Relaxed surfaces of Ta2GeB (P63/mmc)

Miller indices refer to the conventional cell with roughly a = 3.3 Å, c = 13.1 Å. A slab's termination, or an adsorbate's site, needn't be the most stable one. Unless it was free, the lattice is the bulk crystal's, which may come from another functional.

A (0001) slab (2 B, 2 Ge and 4 Ta atoms), relaxed in RPBE with the first 4 atoms held:
8
Lattice="3.2941 0 0 -1.647 2.8528 0 0 0 25.7924" pbc="T T F"
Ta 0 1.902 6.201
B 0 0 7.377
Ta 1.647 0.951 8.631
Ge 0 1.902 10.657
Ta 1.647 0.951 12.643
B 0 0 13.892
Ta 0 1.902 15.133
Ge 1.647 0.951 17.358

A (0001) slab with CO added as an adsorbate (8 B, 1 C, 8 Ge, 1 O and 16 Ta atoms), relaxed in RPBE with the first 16 atoms held:
34
Lattice="6.5882 0 0 -3.2941 5.7055 0 0 0 25.7924" pbc="T T F"
Ge 1.647 0.951 5.949
Ge 4.941 0.951 5.949
Ge 0 3.804 5.949
Ge 3.294 3.804 5.949
Ta 0 1.902 8.173
Ta 3.294 1.902 8.173
Ta -1.647 4.755 8.173
Ta 1.647 4.755 8.173
B 0 0 9.418
B 3.294 0 9.418
B -1.647 2.853 9.418
B 1.647 2.853 9.418
Ta 1.647 0.951 10.657
Ta 4.941 0.951 10.657
Ta 0 3.804 10.657
Ta 3.294 3.804 10.657
Ge -0.016 1.904 12.642
Ge 3.31 1.911 12.644
Ge -1.653 4.74 12.642
Ge 1.658 4.761 12.656
Ta 1.633 0.943 14.622
Ta -0.007 3.799 14.648
Ta 4.933 0.975 14.673
Ta 3.311 3.784 14.673
B 0.003 0.002 15.899
B 1.639 2.851 15.879
B -0.005 5.699 15.879
B -1.643 2.855 15.958
Ta 0.048 1.898 17.137
Ta -1.626 4.798 17.137
Ta 1.658 4.761 17.052
Ta 3.173 1.832 17.172
C 1.758 1.015 18.41
O 0.683 0.394 18.866

A (0001) slab with CO added as an adsorbate (8 B, 1 C, 8 Ge, 1 O and 16 Ta atoms), relaxed in RPBE with the first 16 atoms held:
34
Lattice="6.5882 0 0 -3.2941 5.7055 0 0 0 25.7924" pbc="T T F"
Ge 1.647 0.951 5.949
Ge 4.941 0.951 5.949
Ge 0 3.804 5.949
Ge 3.294 3.804 5.949
Ta 0 1.902 8.173
Ta 3.294 1.902 8.173
Ta -1.647 4.755 8.173
Ta 1.647 4.755 8.173
B 0 0 9.418
B 3.294 0 9.418
B -1.647 2.853 9.418
B 1.647 2.853 9.418
Ta 1.647 0.951 10.657
Ta 4.941 0.951 10.657
Ta 0 3.804 10.657
Ta 3.294 3.804 10.657
Ge 0 1.902 12.634
Ge 3.289 1.916 12.636
Ge 1.658 4.748 12.637
Ge -1.662 4.752 12.636
Ta 1.644 0.953 14.642
Ta 4.951 0.953 14.639
Ta 0.003 3.795 14.639
Ta 3.293 3.804 14.678
B 3.273 0.012 15.819
B -0.001 0.015 15.915
B -1.63 2.843 15.886
B 1.634 2.846 15.915
Ta -0.008 1.906 17.038
Ta 3.302 1.9 17.104
Ta -1.642 4.749 17.104
Ta 1.571 4.798 17.128
C 0.193 5.594 18.411
O 2.381 0.527 18.748
